Relaxed structures from a DFT study of these cases, among others:
- the reaction AlI* + F* + HI(g) → AlI2* + HF(g) at a top Al atom (originally bonded to 5 F) on amorphous AlF3
- the reaction AlI2* + F* → Al vacancy + AlFI2(g) at a top Al atom (originally bonded to 5 F) on amorphous AlF3
- the reaction Al* + 3 F* → Al vacancy + AlF3(g) at a top Al atom (originally bonded to 5 F) on amorphous AlF3
- the reaction Al* + 3 F* + 2 HI(g) → Al vacancy + AlFI2(g) + 2 HF(g) at a top Al atom (originally bonded to 5 F) on amorphous AlF3
- gaseous AlFI2
- the reaction AlI* + F* + SiI4(g) → AlI2* + SiFI3(g) at a top Al atom (originally bonded to 5 F) on amorphous AlF3
- the reaction Al* + 3 F* + 2 SiI4(g) → Al vacancy + AlFI2(g) + 2 SiFI3(g) at a top Al atom (originally bonded to 5 F) on amorphous AlF3
- a top Al atom (originally bonded to 5 F) carrying 1 I (the surface has 1 F fewer) on amorphous AlF3

They can include metastable forms and reference structures, such as a clean host or a free molecule. Learned potentials proposed many of the starting structures, and made any amorphous part.

A slab (Al26F76I2), relaxed in r2SCAN+rVV10 with the first 46 atoms held:
104
Lattice="11.8 0 0 0 11.8 0 0 0 30" pbc="T T F"
F 4.232 4.825 6
F 7.532 1.779 6.13
F 10.342 5.325 6.443
F 2.016 9.974 6.829
F 7.903 9.888 6.899
Al 4.697 4.267 7.444
F 6.122 3.341 7.53
Al 11.364 5.458 7.707
F 3.71 11.646 7.723
Al 7.35 1.844 7.753
F 1.009 4.67 7.779
F 11.747 7.155 7.963
F 8.115 0.281 8.149
F 3.412 3.431 8.271
Al 2.283 10.611 8.316
F 5.844 1.202 8.478
F 8.47 3.032 8.482
Al 7.776 10.323 8.475
F 5.192 5.487 8.572
F 8.336 5.902 8.649
F 10.634 9.55 8.709
F 6.002 10.549 8.81
F 1.229 0.101 8.916
F 10.462 4.67 9.047
F 7.917 8.578 9.028
F 1.334 9.37 9.172
Al 4.735 11.797 9.189
F 10.519 0.716 9.45
Al 11.653 8.364 9.37
F 3.644 1.397 9.634
Al 8.75 4.389 9.651
F 3.485 10.546 9.693
F 10.215 7.314 9.765
F 1.349 2.265 10.023
F 6.98 4.283 10.031
F 1.316 7.132 9.981
Al 8.42 7.184 9.966
Al 3.026 3.008 10.056
Al 0.193 0.911 10.197
F 8.186 10.702 10.195
F 4.612 3.821 10.345
F 2.213 4.594 10.252
F 6.625 6.798 10.317
F 7.722 1.379 10.414
Al 5.566 5.362 10.387
F 4.015 6.357 10.532
F 5.321 0.186 10.874
F 8.834 5.69 10.907
F 9.293 3.328 10.981
Al 2.293 6.214 11.126
F 11.479 8.999 11.101
F 0.565 11.399 11.328
Al 8.42 0.201 11.383
F 11.209 1.857 11.514
F 8.618 8.195 11.458
F 3.241 2.48 11.795
F 9.926 11.117 11.823
F 0.725 5.87 11.922
F 5.246 9.763 12.039
F 5.877 5.063 12.163
F 2.467 7.54 12.323
F 3.086 5.124 12.428
Al 11.425 10.204 12.414
Al 10.04 2.786 12.548
F 11.078 4.198 12.524
F 7.094 11.56 12.483
F 3.419 11.697 12.533
F 8.943 1.404 12.604
F 5.32 7.334 12.63
Al 5.269 11.475 12.592
F 10.179 6.687 12.897
F 1.354 1.783 13.052
F 7.697 6.574 13.079
F 1.099 9.463 13.091
Al 8.869 7.946 13.218
Al 3.153 1.534 13.321
F 10.166 9.213 13.311
F 4.973 1.294 13.421
Al 11.589 5.665 13.416
F 7.353 8.987 13.455
F 8.902 3.753 13.617
Al 5.49 8.846 13.599
Al 6.097 6.05 13.68
F 11.623 11.437 13.775
F 10.921 2.131 13.994
Al 2.037 8.179 14.042
F 3.74 8.842 13.965
Al 2.979 4.906 14.121
F 0.505 7.143 14.057
F 1.225 4.685 14.167
F 5.472 10.586 14.181
F 3.23 3.147 14.261
F 4.712 5.15 14.398
Al 0.521 1.085 14.487
F 2.389 0.715 14.724
F 2.79 6.547 14.692
F 7.103 5.003 14.752
F 10.625 5.066 14.803
F 5.86 7.501 14.816
Al 8.861 4.744 15.143
F 1.731 8.859 15.526
I 9.005 7.414 15.89
F 0.29 1.267 16.097
I 8.835 3.263 17.11
